Relaxed structures: amorphous Ge5Te64Se31

A learned potential made each cell by melting and quenching, and DFT then relaxed it at 0 K.

A cell of the glass, with its volume free (5 Ge, 31 Se and 64 Te atoms), relaxed in r2SCAN+rVV10:
100
Lattice="15.0601 0 0 0 15.0601 0 0 0 15.0601" pbc="T T T"
Te 0.599 2.93 0.481
Se 6.821 14.475 0.555
Se 14.471 12.001 1.177
Se 3.008 11.67 1.326
Te 10.359 3.709 1.452
Te 5.632 9.08 1.672
Te 10.224 0.038 1.867
Te 3.965 1.697 1.978
Se 13.034 9.336 2.123
Se 10.094 12.571 2.057
Te 13.498 0.228 2.202
Te 5.076 5.229 2.327
Te 11.527 7.25 2.505
Ge 1.257 12.722 2.545
Te 6.487 2.792 2.689
Se 0.974 0.046 2.816
Te 7.579 6.612 3.094
Te 4.37 14.293 3.158
Se 6.296 11.408 3.404
Se 8.971 4.525 3.686
Se 9.678 8.511 3.676
Se 13.946 4.437 3.794
Se 3.69 8.723 4.259
Te 7.68 0.33 4.428
Te 12.306 2.513 4.491
Te 13.22 13.314 4.5
Te 8.984 12.479 4.554
Se 1.611 12.02 4.827
Te 1.778 5.585 4.856
Te 13.117 6.618 4.934
Se 0.401 10.013 4.953
Ge 5.379 10.095 5.113
Te 2.373 2.832 5.196
Se 11.017 14.098 5.439
Te 11.603 9.739 5.498
Te 4.433 6.323 5.603
Te 3.556 14.868 5.749
Te 4.846 3.523 6.342
Se 7.158 8.973 6.316
Te 6.256 0.263 6.691
Te 13.775 11.194 6.653
Te 11.551 3.976 6.8
Se 4.714 11.534 6.932
Te 7.756 4.869 7.12
Se 8.453 12.61 7.3
Te 0.225 2.739 7.69
Te 14.789 6.489 7.656
Ge 6.903 10.922 7.727
Te 13.67 0.046 7.762
Te 10.737 8.549 7.897
Te 10.722 1.793 8.218
Te 3.788 7.293 8.333
Te 1.12 12.837 8.445
Te 11.801 12.834 8.381
Te 8.005 2.708 8.73
Te 2.358 4.973 8.873
Te 2.546 10.592 9.02
Te 2.79 0.019 9.163
Te 7.764 6.845 9.24
Se 12.972 5.761 9.268
Te 13.146 9.011 9.372
Te 4.639 3.495 9.699
Se 4.981 13.99 9.744
Se 6.982 10.346 10.024
Te 14.058 3.331 10.195
Te 9.536 10.844 10.301
Se 12.699 11.464 10.385
Te 14.29 0.342 10.538
Se 8.337 14.451 10.471
Te 0.828 9.664 11.085
Te 8.378 5.331 11.411
Te 2.758 7.64 11.39
Se 11.016 5.236 11.577
Se 12.197 14.705 11.644
Te 11.256 2.638 11.86
Te 4.629 0.63 11.993
Te 7.397 1.171 12.011
Te 5.141 4.849 12.092
Te 9.396 12.784 12.289
Te 9.588 8.36 12.531
Te 14.359 5.783 12.688
Te 4.739 8.989 12.733
Se 1.505 12.42 12.896
Se 13.054 10.285 13.426
Te 1.633 4.668 13.71
Te 14.604 0.892 13.99
Te 4.873 2.799 14.003
Te 5.904 12.676 14.127
Te 2.061 14.615 14.141
Se 12.098 2.629 14.222
Te 10.581 10.375 14.202
Se 8.875 0.316 14.713
Se 13.019 6.46 14.742
Te 7.223 10.308 14.736
Te 8.466 4.729 14.794
Se 1.096 8.755 14.772
Te 4.863 6.998 14.857
Se 9.002 7.213 14.887
Ge 1.229 11.129 14.927
Ge 13.793 8.68 15.014

A cell of the glass, with its volume free (5 Ge, 31 Se and 64 Te atoms), relaxed in r2SCAN+rVV10:
100
Lattice="15.037 0 0 0 15.037 0 0 0 15.037" pbc="T T T"
Se 2.755 3.207 0.056
Te 10.353 14.915 0.074
Se 11.752 7.915 0.174
Te 8.718 8.334 0.437
Te 1.165 5.425 0.622
Se 1.948 14.522 0.585
Te 5.951 8.657 0.816
Se 13.128 11.674 0.901
Te 0.524 1.532 1.225
Se 10.026 5.257 1.351
Te 0.32 8.2 1.497
Te 7.38 1.087 1.554
Te 8.516 12.069 1.648
Te 11.969 3.614 1.696
Te 5.932 11.09 2.116
Te 6.273 5.177 2.218
Te 12.698 8.513 2.524
Te 11.299 14.915 2.767
Te 3.882 3.116 2.957
Te 1.347 12.077 2.964
Te 9.381 8.811 3.131
Te 5.467 14.426 3.085
Te 3.632 5.983 3.231
Se 3.286 8.871 3.305
Te 9.206 1.706 3.453
Se 1.458 2.166 3.533
Te 14.45 13.88 3.748
Te 10.049 6.218 3.96
Se 0.775 6.244 4.132
Te 13.057 4.137 4.164
Te 7.495 4.682 4.715
Se 8.459 12.094 4.79
Te 3.24 12.702 4.766
Te 11.073 12.622 4.925
Se 14.38 10.146 5.382
Te 6.957 14.146 5.353
Se 11.457 2.587 5.528
Te 5.307 2.883 5.61
Te 3.02 9.277 5.727
Te 6.584 9.408 5.949
Se 9.977 7.848 6.242
Te 0.724 7.374 6.327
Te 13.59 1.25 6.613
Te 2.081 3.186 6.557
Se 4.81 7.579 6.644
Te 15.016 12.816 6.641
Te 9.688 0.111 7.09
Se 12.09 7.511 7.224
Ge 12.909 9.806 7.157
Se 11.12 11.363 7.271
Se 0.978 0.114 7.395
Te 9.688 4.215 7.406
Te 14.545 3.777 7.524
Te 5.474 11.337 7.539
Te 2.469 5.639 7.844
Te 7.386 5.941 8.016
Se 5.603 4.192 8.087
Te 3.953 14.785 8.117
Se 8.004 1.499 8.413
Te 1.126 11.255 8.756
Te 11.826 14.854 8.871
Te 7.955 12.011 9.016
Te 9.33 9.536 9.228
Se 13.866 10.34 9.349
Te 11.673 4.366 9.362
Te 6.417 14.708 9.49
Se 5.218 9.086 9.937
Te 2.016 8.204 10.082
Se 0.527 0.735 10.183
Ge 2.912 0.736 10.304
Te 14.374 7.306 10.376
Se 3.379 3.041 10.785
Te 5.908 3.246 10.834
Te 10.204 13.342 10.817
Te 11.364 2.248 11.105
Te 14.828 4.752 11.394
Te 5.85 11.201 11.387
Te 5.725 7.184 11.645
Te 8.623 9.07 11.894
Te 3.044 6.379 12.022
Te 10.659 7.177 12.063
Se 3.571 14.307 12.082
Te 8.848 0.287 12.24
Te 8.818 5.077 12.539
Se 0.415 1.473 12.555
Se 12.101 11.07 12.555
Se 0.33 12.598 12.632
Se 10.718 3.589 13.296
Ge 1.517 14.55 13.26
Te 3.942 10.399 13.409
Te 6.847 13.658 13.396
Te 6.392 2.788 13.585
Ge 13.302 12.762 13.797
Se 12.616 0.008 13.895
Te 14.005 4.796 14.055
Se 0.096 8.96 14.061
Se 8.267 11.682 14.148
Te 4.727 4.842 14.395
Ge 12.951 9.841 14.402
Se 4.256 12.23 15

A cell of the glass, with its volume free (5 Ge, 31 Se and 64 Te atoms), relaxed in r2SCAN+rVV10:
100
Lattice="15.0573 0 0 0 15.0573 0 0 0 15.0573" pbc="T T T"
Te 7.664 6.288 0.074
Te 1.895 6.444 0.2
Se 5.383 11.071 0.459
Te 7.197 13.955 0.679
Te 4.738 2.092 0.752
Te 1.134 3.926 0.821
Te 12.915 1.878 1.195
Se 13.519 7.22 1.323
Te 9.759 5.104 1.393
Se 9.314 12.804 1.491
Te 1.894 12.842 1.746
Te 0.722 10.127 1.823
Te 2.438 0.726 2.031
Te 12.176 11.041 2.121
Se 5.333 5.275 2.382
Te 12.961 14.466 2.499
Te 11.408 8.22 2.662
Se 9.427 1.511 2.845
Te 14.063 5.147 2.855
Te 3.094 8.801 3.023
Ge 10.354 14.415 3.008
Te 6.671 0.759 3.125
Te 7.709 8.533 3.275
Te 4.74 11.087 3.383
Te 3.869 3.989 4.054
Te 5.433 7.204 4.183
Te 3.971 14.936 4.227
Se 1.004 6.034 4.335
Se 14.454 2.576 4.435
Se 0.412 10.639 4.411
Te 7.979 4.611 4.542
Te 13 11.555 4.678
Se 7.136 12.687 4.676
Se 12.157 7.799 4.904
Te 6.082 2.581 5.311
Te 11.813 3.582 5.359
Te 10.14 13.291 5.396
Se 8.718 9.139 5.519
Ge 0.345 4.232 5.807
Se 4.896 9.99 5.855
Ge 7.114 10.845 6.08
Se 12.204 14.622 6.281
Se 9.634 4.868 6.404
Se 2.27 3.224 6.862
Te 7.945 0.639 7.058
Te 3.957 5.145 7.063
Te 13.33 5.179 7.11
Se 0.943 0.171 7.187
Te 14.703 9.267 7.165
Te 2.219 8.431 7.333
Te 5.506 14.274 7.378
Te 11.041 1.484 7.476
Te 2.109 12.924 7.634
Te 11.217 9.407 7.903
Te 7.693 11.267 8.613
Se 3.276 10.293 8.779
Te 7.035 2.997 8.917
Te 10.154 7.063 8.887
Se 0.143 12.248 9.121
Se 0.936 5.741 9.227
Te 6.827 8.766 9.31
Se 13.915 2.365 9.413
Ge 0.661 0.777 9.461
Te 9.756 14.769 9.485
Te 3.532 5.823 9.791
Te 14.261 8.44 9.904
Se 10.935 10.896 9.939
Te 5.243 0.022 10.032
Se 6.548 5.277 10.359
Se 2.301 2.199 10.483
Ge 0.49 3.762 10.452
Te 9.331 2.463 10.693
Se 0.485 13.869 10.834
Te 12.023 6.396 10.851
Se 2.433 9.72 10.931
Te 5.299 12.412 10.917
Se 11.838 14.509 11.098
Te 13.197 10.627 11.24
Te 5.104 9.06 11.797
Te 9.895 5.059 12.242
Te 8.02 9.094 12.23
Te 11.915 1.731 12.301
Te 5.041 4.379 12.297
Te 8.307 12.43 12.342
Se 14.572 4.415 12.563
Te 3.096 12.262 12.639
Te 0.362 6.808 12.896
Te 11.068 12.285 13.104
Se 3.701 14.719 13.246
Te 7.871 0.086 13.253
Te 1.336 0.409 13.914
Se 2.942 2.987 14.119
Te 11.151 9.576 14.116
Te 6.977 3.616 14.192
Se 1.895 9.505 14.178
Te 11.683 5.602 14.462
Se 0.478 13.135 14.605
Te 10.638 1.319 14.742
Te 4.324 8.945 14.8
Te 8.528 9.515 15.027

A cell of the glass, with its volume free (5 Ge, 31 Se and 64 Te atoms), relaxed in r2SCAN+rVV10:
100
Lattice="15.0507 0 0 0 15.0507 0 0 0 15.0507" pbc="T T T"
Se 13.93 11.069 0.039
Te 12.405 1.777 0.073
Se 12.385 9.26 0.211
Se 2.928 4.008 0.274
Se 6.44 3.395 0.456
Te 9.77 14.6 0.547
Se 0.807 0.412 0.713
Ge 11.073 5.206 0.779
Se 8.998 6.407 0.812
Se 5.477 7.132 1.095
Te 7.001 14.6 1.145
Se 10.363 9.85 1.274
Se 10.512 2.982 1.36
Ge 4.828 4.844 1.488
Te 2.483 10.109 1.642
Te 1.642 7.353 1.709
Te 3.527 0.684 2.192
Te 14.176 1.543 2.342
Te 6.696 10.511 2.286
Te 4.343 13.071 2.328
Te 14.729 11.642 2.394
Se 12.428 6.287 2.461
Se 12.456 13.001 2.622
Se 8.196 4.945 2.676
Te 8.755 11.911 3.553
Te 1.846 3.5 3.838
Te 4.252 4.894 4.052
Te 12.961 4.373 4.187
Te 7.348 6.769 4.194
Se 5.57 9.546 4.456
Te 8.913 0.901 4.611
Te 10.049 7.663 4.647
Te 6.651 2.453 4.661
Te 0.273 6.558 4.725
Te 2.74 12.348 4.723
Te 2.629 1 4.787
Se 7.647 13.718 4.988
Te 12.131 13.573 5.094
Te 12.755 9.23 5.284
Se 2.266 7.91 5.641
Se 4.919 11.428 5.725
Se 14.642 14.233 5.681
Se 14.45 2.799 6.321
Te 10.991 4.874 6.277
Te 10.72 11.012 6.321
Se 9.184 8.861 6.737
Te 1.191 10.131 6.711
Te 0.222 5 7.217
Te 6.102 2.627 7.428
Te 2.971 4.059 7.357
Te 7.62 5.757 7.564
Te 11.965 2.639 7.828
Te 5.47 7.519 7.781
Te 7.959 12.071 7.787
Te 13.542 8.608 7.857
Te 0.204 13.058 7.868
Te 3.018 14.485 7.887
Se 5.556 0.197 8.072
Te 11.428 14.313 8.301
Te 3.274 10.205 8.563
Te 8.668 14.608 8.714
Se 9.518 2.661 9.018
Te 11.368 6.948 9.049
Te 12.082 11.753 9.179
Te 3.885 5.824 9.252
Te 14.618 0.763 9.669
Te 8.554 6.269 10.163
Te 7.964 10.551 10.191
Te 2.275 0.62 10.326
Te 14.577 6.447 10.715
Se 14.225 3.113 10.831
Te 5.604 11.947 10.788
Te 2.157 9.631 11.098
Te 2.117 12.599 11.146
Te 11.222 8.855 11.17
Te 9.977 3.76 11.273
Te 14.205 9.191 11.315
Te 13.323 12.488 11.637
Se 4.737 3.754 11.827
Se 9.6 13.15 11.78
Se 11.309 1.564 12.288
Te 5.915 5.999 12.271
Se 7.479 1.155 12.426
Te 1.387 5.994 12.692
Te 0.603 2.841 12.929
Ge 9.564 0.142 13.033
Se 11.187 11.948 13.045
Te 9.872 7.239 13.181
Te 7.601 9.08 13.213
Se 5.895 12.419 13.294
Te 14.607 0.165 13.407
Se 12.007 5.365 13.682
Ge 6.168 14.752 13.736
Se 3.962 0.637 13.756
Te 1.58 12.769 13.896
Te 4.199 7.375 13.96
Ge 4.631 2.92 14.052
Se 2.949 10.469 14.228
Te 8.749 11.099 14.769
Te 14.771 6.59 14.933

A cell of the glass, with its volume free (5 Ge, 31 Se and 64 Te atoms), relaxed in r2SCAN+rVV10:
100
Lattice="15.0397 0 0 0 15.0397 0 0 0 15.0397" pbc="T T T"
Ge 11.875 7.684 0.066
Te 4.008 6.823 0.346
Te 9.222 3.958 0.507
Te 10.935 11.257 0.637
Se 8.54 13.813 0.61
Te 3.706 10.109 0.685
Te 12.613 0.065 1.006
Se 6.03 1.379 1.278
Se 14.163 4.485 1.262
Te 3.409 12.859 1.367
Te 3.033 4.008 1.913
Te 6.939 4.566 1.956
Te 0.731 12.951 1.978
Se 11.443 7.082 2.322
Te 0.369 8.134 2.534
Se 10.693 0.712 2.669
Te 10.73 3.241 2.691
Se 5.957 8.483 2.737
Se 14.346 2.589 2.82
Ge 13.611 6.253 2.818
Te 7.74 12.529 2.776
Te 12.245 12.35 2.927
Te 2.115 1.556 2.996
Te 7.826 6.877 3.212
Te 4.824 0.736 3.489
Te 4.047 7.711 4.503
Se 2.403 13.249 4.518
Te 7.948 14.689 4.526
Se 14.852 9.587 4.598
Te 12.352 10.144 4.632
Ge 14.806 3.744 4.849
Se 1.841 4.82 4.766
Te 3.403 10.71 4.818
Se 13.108 5.415 4.988
Te 13.965 0.006 5.07
Te 5.255 3.408 5.068
Te 8.549 10.61 5.139
Te 9.447 4.592 5.595
Te 9.748 13.094 6.145
Te 5.387 6.181 6.355
Te 1.262 6.965 6.357
Se 14.632 2.087 6.547
Te 7.553 2.725 6.537
Te 0.692 13.302 6.47
Te 11.127 0.756 6.876
Te 3.31 1.829 6.996
Te 8.61 6.869 7.073
Te 6.738 10.122 7.17
Te 5.689 13.159 7.335
Se 11.965 11.589 7.511
Te 3.189 11.4 7.599
Te 10.829 8.329 7.88
Te 5.48 0.825 8.332
Se 11.874 4.607 8.327
Te 2.534 5.435 8.311
Te 1.225 9.213 8.463
Te 12.909 14.433 8.742
Se 9.62 1.494 8.893
Se 0.446 4.086 8.911
Te 1.663 0.537 9.065
Se 5.822 5.139 9.437
Te 8.251 10.568 9.497
Te 10.719 12.581 9.491
Te 13.493 5.871 9.832
Ge 11.36 2.841 9.858
Te 3.155 7.966 10.025
Te 6.953 13.075 10.056
Te 7.48 6.908 10.173
Te 2.736 13.068 10.225
Se 13.305 1.486 10.278
Te 13.666 9.849 10.388
Te 11.284 7.694 10.538
Te 15.017 12.455 10.88
Te 2.769 2.118 11.166
Te 6.897 3.455 11.251
Te 4.027 10.411 11.335
Te 0.426 3.38 11.925
Se 10.532 3.715 11.945
Te 12.084 11.552 11.867
Te 5.8 0.394 12.051
Se 8.711 12.937 12.233
Se 6.221 7.306 12.427
Te 9.308 9.88 13.189
Te 1.3 14.853 13.346
Se 12.182 3.01 13.443
Te 2.191 10.478 13.417
Se 7.448 1.708 13.471
Te 5.85 4.974 13.49
Se 2.319 6.165 13.529
Te 0.431 7.859 13.524
Te 11.347 0.533 13.7
Se 5.107 13.542 13.674
Se 13.373 6.159 14.044
Se 9.711 7.488 14.125
Ge 7.261 12.612 14.061
Se 0.618 2.126 14.265
Se 7.038 10.263 14.456
Se 14.775 13.222 14.556
Se 12.897 9.823 14.867
Te 4.043 2.36 14.97

A cell of the glass, with its volume free (5 Ge, 31 Se and 64 Te atoms), relaxed in r2SCAN+rVV10:
100
Lattice="15.1519 0 0 0 15.1519 0 0 0 15.1519" pbc="T T T"
Te 13.568 3.171 0.06
Se 7.371 15.106 0.142
Te 6.824 8.203 0.178
Te 7.87 10.837 0.396
Te 5.115 12.498 0.357
Ge 9.006 1.654 0.498
Ge 12.391 14.837 0.722
Se 14.389 0.974 1.084
Se 3.058 14.041 1.159
Se 8.33 3.74 1.274
Te 12.795 8.384 1.488
Se 12.803 12.635 1.523
Te 3.347 8.894 1.741
Se 10.691 0.777 2.006
Se 4.477 1.906 2.028
Te 12.238 4.388 2.16
Te 0.08 7.418 2.216
Se 1.568 10.644 2.385
Te 5.337 4.402 2.556
Se 6.902 7.46 2.625
Te 6.885 15.05 2.743
Te 8.942 13.188 3.08
Te 7.205 11.001 3.154
Te 2.803 12.67 3.301
Se 3.142 5.419 3.429
Te 14.537 4.985 3.551
Te 9.19 8.668 3.862
Se 13.156 9.629 4.31
Te 13.603 1.643 4.512
Se 10.676 6.504 4.494
Se 14.368 14.147 4.506
Te 2.589 1.038 4.955
Te 10.126 2.702 4.977
Te 5.757 2.869 5.206
Te 4.184 8.947 5.41
Ge 12.503 7.621 5.497
Te 10.933 10.548 5.517
Te 8.055 4.36 5.683
Te 1.883 10.358 5.783
Te 7.272 14.391 5.764
Te 3.53 6.28 5.878
Te 6.226 11.878 6.211
Se 13.902 5.856 6.291
Te 1.684 3.081 6.581
Se 2.611 14.25 6.62
Te 7.566 7.972 6.799
Te 0.008 13.7 6.784
Te 13.994 2.264 7.091
Se 11.169 14.53 7.198
Te 5.553 0.859 7.426
Te 10.999 1.991 7.602
Te 8.37 10.612 7.556
Te 11.805 8.736 7.727
Te 2.181 11.372 8.462
Te 10.815 5.128 8.622
Te 9.304 13.563 8.637
Te 7.814 1.706 8.722
Se 13.237 6.444 8.674
Te 7.051 4.471 9.025
Te 3.665 7.474 8.971
Te 2.473 1.598 9.128
Se 6.498 7.405 9.064
Te 13.233 11.675 9.189
Te 4.615 10.487 9.394
Te 0.711 7.82 9.455
Se 5.616 13.019 9.5
Te 1.107 3.766 10.322
Se 14.785 13.344 10.408
Te 12.07 1.719 10.6
Te 10.916 12.086 10.575
Se 11.046 4.087 10.919
Se 9.348 8.999 11.042
Te 5.387 3.883 11.18
Se 3.148 0.077 11.312
Te 9.043 0.473 11.849
Te 14.61 2.105 11.82
Te 0.291 6.515 11.826
Te 4.321 6.761 11.755
Te 0.786 11.503 11.774
Ge 6.101 13.404 11.78
Se 6.398 0.637 11.885
Te 7.197 10.049 11.99
Te 8.872 6.673 12.085
Te 13.474 8.645 12.376
Se 8.227 12.439 12.401
Se 3.45 9.12 12.743
Se 4.453 12.238 13.076
Se 11.655 10.596 13.333
Te 1.873 0.738 13.361
Se 9.822 2.258 13.489
Se 12.073 14.381 13.583
Te 7.023 4.113 13.697
Te 2.854 3.423 13.865
Se 0.228 12.245 14.136
Te 12.604 6.794 14.276
Ge 13.001 12.242 14.286
Te 4.877 5.685 14.55
Te 9.646 7.263 14.64
Te 2.069 8.008 14.597
Te 4.892 1.613 14.651
